Relaxed point defects in Sr4PCl5 (Immm)

Each is one defect in a periodic cell, named by the atoms that it adds and removes. Nearby atoms may have rearranged, and its site needn't be the most stable one. Unless it was free, the lattice is the bulk crystal's, which may come from another functional.

One interstitial H atom (Cl25HP5Sr20, charge +1), loosely relaxed in r2SCAN+rVV10:
51
Lattice="-6.6656 3.9989 8.3953 -6.6656 3.9989 -8.3953 -8.8874 -7.9979 0" pbc="T T T"
Cl -15.544 -2.06 -5.5
Cl -11.06 -2.006 -5.527
Cl -11.099 1.933 -5.497
Cl -6.662 1.948 -5.503
Sr -13.332 -0.062 -5.303
Sr -8.873 -0.013 -5.17
Sr -11.102 -4.054 -3.091
Sr -11.075 3.988 -3.099
Sr -6.633 3.98 -3.084
Cl -17.748 -2.017 -2.899
Cl -13.293 -2.024 -2.915
Cl -8.877 -2.044 -2.908
Cl -13.323 1.999 -2.897
Cl -8.867 1.978 -2.9
Cl -4.438 1.951 -2.909
Sr -8.931 -6.043 -0.007
P -11.106 -4.062 -0.005
P -6.692 -4.065 -0.009
Sr -17.703 -2.055 -0.001
Sr -13.306 -2.067 -0.004
Sr -8.898 -2.088 -0.008
Sr -4.565 -2.059 0
Cl -2.225 -0.184 -0.016
Cl -19.991 -0.054 -0.005
Cl -15.512 0.022 0.018
Cl -11.054 -0.045 -0.003
Cl -6.673 -0.047 -0.006
Sr -17.906 1.952 -0.018
Sr -13.147 1.964 -0.012
Sr -8.83 2 -0.002
Sr -4.423 1.966 -0.002
P -15.543 4.017 -0.009
P -11.051 3.974 -0.001
P -6.626 3.963 -0.002
Sr -13.208 5.938 0.006
H -15.521 2.605 0.199
Cl -8.873 -2.05 2.891
Cl -17.751 -2.022 2.896
Cl -13.293 -2.026 2.903
Cl -13.328 2.013 2.882
Cl -8.862 1.972 2.894
Cl -4.441 1.951 2.908
Sr -11.101 -4.057 3.078
Sr -11.072 3.981 3.098
Sr -6.634 3.979 3.08
Sr -8.868 -0.038 5.154
Sr -13.334 -0.054 5.283
Cl -15.541 -2.056 5.488
Cl -11.066 -2.016 5.501
Cl -11.085 1.92 5.495
Cl -6.675 1.939 5.511

One interstitial H atom (Cl25HP5Sr20, charge -1), loosely relaxed in r2SCAN+rVV10:
51
Lattice="-6.6656 3.9989 8.3953 -6.6656 3.9989 -8.3953 -8.8874 -7.9979 0" pbc="T T T"
Cl -15.598 -2.032 -5.518
Cl -11.114 -2.044 -5.477
Cl -11.182 2.027 -5.455
Cl -6.671 1.978 -5.501
Sr -13.345 -0.069 -5.357
Sr -8.916 0.019 -5.27
Sr -11.105 -4.001 -3.083
Sr -6.729 3.961 -3.096
Cl -13.37 -2.112 -2.943
Cl -17.839 -2.032 -2.897
Cl -8.872 -1.998 -2.901
Cl -13.368 1.538 -2.908
Cl -8.969 2.017 -2.872
Cl -4.45 1.991 -2.899
Sr -11.32 3.995 -2.9
H -13.325 3.982 -1.751
Sr -13.326 2.161 -0.078
Sr -13.329 5.835 -0.078
Sr -8.892 -6.006 -0.043
P -15.529 -3.99 -0.031
P -11.102 -4.001 -0.006
P -6.683 -4.013 -0.033
Sr -17.746 -2.011 0.007
Sr -13.317 -2.001 -0.044
Sr -8.89 -2.03 0.001
Sr -4.465 -2.027 0.043
Cl -20.012 -0.027 0.043
Cl -15.528 0.021 0.04
Cl -11.107 0.018 -0.008
Cl -6.66 -0.003 -0.036
Cl -2.218 -0.023 -0.003
Sr -17.794 2.005 0.005
Sr -8.858 2.02 0.043
Sr -4.431 2.027 0.004
P -15.674 3.996 0.164
P -10.981 4 0.162
Cl -17.763 -1.963 2.92
Cl -13.279 -1.972 2.877
Cl -8.867 -2.012 2.891
Cl -13.319 2.012 2.892
Cl -8.807 1.966 2.941
Cl -4.456 2.006 2.893
Sr -15.53 -3.936 3.038
Sr -11.106 -4.001 3.082
Sr -11.074 3.972 3.124
Sr -13.26 0.032 5.298
Cl -11.035 -1.971 5.496
Cl -15.508 -1.894 5.453
Sr -8.667 0.006 5.494
Cl -11.022 1.977 5.523
Cl -6.62 2.465 5.488
